Relaxed structures: I-42d CdSiAs2(101) on Fm-3m GeTe(110)

2 cells of CdSiAs2(101) on 3 of GeTe(110), with [010] along [001]; the film is strained by +1.6% and +0.8% in the plane and −0.7% along its normal. The learned potential PET-MAD placed the film on the substrate, for up to three pairs of terminations. DFT then relaxed up to 6 Å on each side of the interface, with the rest of the substrate held and the rest of the film rigid, and the same atoms of each slab alone.

The interface (40 As, 20 Cd, 33 Ge, 20 Si and 33 Te atoms), relaxed in r2SCAN+rVV10:
146
Lattice="0 5.9447 0 -12.6107 0 0 0 0 64" pbc="T T F"
Te -12.608 2.885 7.5
Te -8.405 2.885 7.5
Te -4.201 2.885 7.5
Ge -12.607 0.172 7.793
Ge -8.404 0.172 7.793
Ge -4.2 0.172 7.793
Ge -10.505 3.04 9.387
Ge -6.302 3.04 9.387
Ge -2.098 3.04 9.387
Te -10.506 5.878 9.63
Te -6.303 5.878 9.63
Te -2.099 5.878 9.63
Te -8.407 2.919 11.83
Te -4.204 2.919 11.83
Te 0 2.919 11.83
Ge -12.609 0.193 11.913
Ge -8.405 0.193 11.913
Ge -4.202 0.193 11.913
Te -10.509 0 13.866
Te -6.305 0 13.866
Te -2.102 0 13.866
Ge -10.509 2.972 13.866
Ge -6.305 2.972 13.866
Ge -2.102 2.972 13.866
Ge -8.407 0 15.968
Ge -4.204 0 15.968
Ge 0 0 15.968
Te -8.407 2.972 15.968
Te -4.204 2.972 15.968
Te 0 2.972 15.968
Te -10.509 0 18.07
Te -6.305 0 18.07
Te -2.102 0 18.07
Ge -10.509 2.972 18.07
Ge -6.305 2.972 18.07
Ge -2.102 2.972 18.07
Ge -8.407 0 20.172
Ge -4.204 0 20.172
Ge 0 0 20.172
Te -8.407 2.972 20.172
Te -4.204 2.972 20.172
Te 0 2.972 20.172
Te -10.509 0 22.273
Te -6.305 0 22.273
Te -2.102 0 22.273
Ge -10.509 2.972 22.273
Ge -6.305 2.972 22.273
Ge -2.102 2.972 22.273
Ge -8.402 5.761 24.229
Ge -0.054 5.757 24.211
Te -8.425 3.009 24.349
Te -4.167 3.022 24.338
Te -0.025 3.011 24.317
Ge -4.289 5.818 24.352
Te -6.216 0.067 26.492
Te -2.101 0.056 26.548
Ge -10.545 2.892 26.546
Te -10.575 0.07 26.578
Ge -6.113 2.9 26.604
Ge -2.204 2.892 26.744
Te -8.393 3.116 28.309
Ge -4.198 5.783 28.386
Ge -12.603 5.813 28.488
Te -0.007 3.071 28.625
Ge -8.634 5.844 28.586
Te -4.216 3.053 28.687
As -10.427 0.144 30.607
Cd -9.007 2.247 30.931
Cd -12.313 2.065 31.381
As -1.811 0.533 31.962
As -7.667 3.958 32.25
Si -9.675 5.174 32.652
As -5.463 0.956 32.911
Si -3.361 1.904 33.069
As -11.643 3.893 33.202
Si -0.938 5.173 33.767
Si -7.255 2.267 33.863
As -9.104 0.804 34.336
As -2.833 3.789 34.272
Cd -4.928 5.292 35.017
Cd -11.174 2.199 35.158
As -0.476 0.474 35.734
As -6.732 3.492 35.793
Cd -2.367 2.219 36.402
Cd -8.672 5.191 36.402
As -4.413 0.749 37.25
As -10.718 3.721 37.25
Si -6.234 2.222 37.692
Si -12.54 5.194 37.692
As -8.16 0.984 38.337
As -1.855 3.957 38.337
Si -10.095 2.22 38.97
Si -3.79 5.192 38.97
As -11.916 0.753 39.414
As -5.611 3.726 39.414
Cd -1.354 2.213 40.268
Cd -7.659 5.185 40.268
As -3.292 0.507 40.91
As -9.597 3.48 40.91
Cd -5.217 2.219 41.557
Cd -11.522 5.191 41.557
As -7.263 0.749 42.404
As -0.957 3.721 42.404
Si -9.085 2.222 42.847
Si -2.779 5.194 42.847
As -11.01 0.984 43.492
As -4.705 3.957 43.492
Si -0.335 2.22 44.124
Si -6.64 5.192 44.124
As -2.156 0.753 44.568
As -8.461 3.726 44.568
Cd -4.204 2.213 45.423
Cd -10.509 5.185 45.423
As -6.142 0.507 46.065
As -12.447 3.48 46.065
Cd -8.067 2.219 46.711
Cd -1.762 5.191 46.711
As -10.113 0.749 47.559
As -3.808 3.721 47.559
Si -11.935 2.222 48.001
Si -5.629 5.194 48.001
As -1.25 0.984 48.646
As -7.555 3.957 48.646
Si -3.185 2.22 49.279
Si -9.49 5.192 49.279
As -5.006 0.753 49.722
As -11.311 3.726 49.722
Cd -7.054 2.213 50.577
Cd -0.749 5.185 50.577
As -8.97 0.519 51.203
As -2.663 3.462 51.223
Cd -4.601 5.174 51.825
Cd -10.771 2.322 51.937
As -0.255 0.805 52.657
As -6.648 3.724 52.67
Si -8.456 5.239 53.149
Si -2.147 2.181 53.162
As -4.084 0.965 53.771
Si -12.354 4.882 53.871
As -10.266 3.937 54.046
Si -6.034 2.249 54.447
As -8.037 0.98 54.823
As -1.29 3.501 54.953
Cd -3.605 4.742 55.237
Cd -6.821 5.079 56.033
As -5.313 3.138 56.498

The strained slab of I-42d CdSiAs2(101) alone (40 As, 20 Cd and 20 Si atoms), relaxed in r2SCAN+rVV10:
80
Lattice="0 5.9447 0 -12.6107 0 0 0 0 40.32" pbc="T T F"
As -10.384 0.17 7.131
Cd -8.877 2.119 7.585
Cd -12.093 1.751 8.408
As -1.812 0.539 8.726
As -7.682 3.971 8.828
Si -9.696 5.241 9.208
As -5.448 0.977 9.603
Si -3.347 1.9 9.841
As -11.626 3.927 9.844
Si -7.259 2.292 10.496
Si -0.928 5.155 10.486
As -9.07 0.782 10.979
As -2.846 3.814 10.987
Cd -4.952 5.31 11.706
Cd -11.115 2.221 11.812
As -0.44 0.496 12.417
As -6.739 3.498 12.45
Cd -2.354 2.229 13.076
Cd -8.659 5.202 13.076
As -4.4 0.76 13.924
As -10.705 3.732 13.924
Si -6.221 2.232 14.366
Si -12.527 5.205 14.366
As -8.147 0.995 15.011
As -1.842 3.967 15.011
Si -10.082 2.23 15.644
Si -3.777 5.202 15.644
As -11.903 0.764 16.087
As -5.598 3.736 16.087
Cd -1.341 2.223 16.942
Cd -7.646 5.196 16.942
As -3.279 0.518 17.584
As -9.584 3.49 17.584
Cd -5.204 2.229 18.23
Cd -11.509 5.202 18.23
As -7.25 0.76 19.078
As -0.944 3.732 19.078
Si -9.072 2.232 19.52
Si -2.766 5.205 19.52
As -10.997 0.995 20.165
As -4.692 3.967 20.165
Si -0.322 2.23 20.798
Si -6.627 5.202 20.798
As -2.143 0.764 21.241
As -8.448 3.736 21.241
Cd -4.191 2.223 22.096
Cd -10.496 5.196 22.096
As -6.129 0.518 22.738
As -12.434 3.49 22.738
Cd -8.054 2.229 23.384
Cd -1.749 5.202 23.384
As -10.1 0.76 24.232
As -3.795 3.732 24.232
Si -11.922 2.232 24.674
Si -5.616 5.205 24.674
As -1.237 0.995 25.319
As -7.542 3.967 25.319
Si -3.172 2.23 25.952
Si -9.477 5.202 25.952
As -4.993 0.764 26.395
As -11.298 3.736 26.395
Cd -7.041 2.223 27.25
Cd -0.736 5.196 27.25
As -8.957 0.529 27.876
As -2.65 3.472 27.896
Cd -4.589 5.185 28.498
Cd -10.758 2.332 28.611
As -0.242 0.815 29.33
As -6.635 3.734 29.343
Si -2.134 2.191 29.835
Si -8.443 5.249 29.823
As -4.071 0.975 30.444
Si -12.341 4.892 30.544
As -10.253 3.948 30.72
Si -6.021 2.259 31.12
As -8.024 0.99 31.496
As -1.277 3.511 31.626
Cd -3.592 4.752 31.91
Cd -6.808 5.089 32.706
As -5.3 3.148 33.171
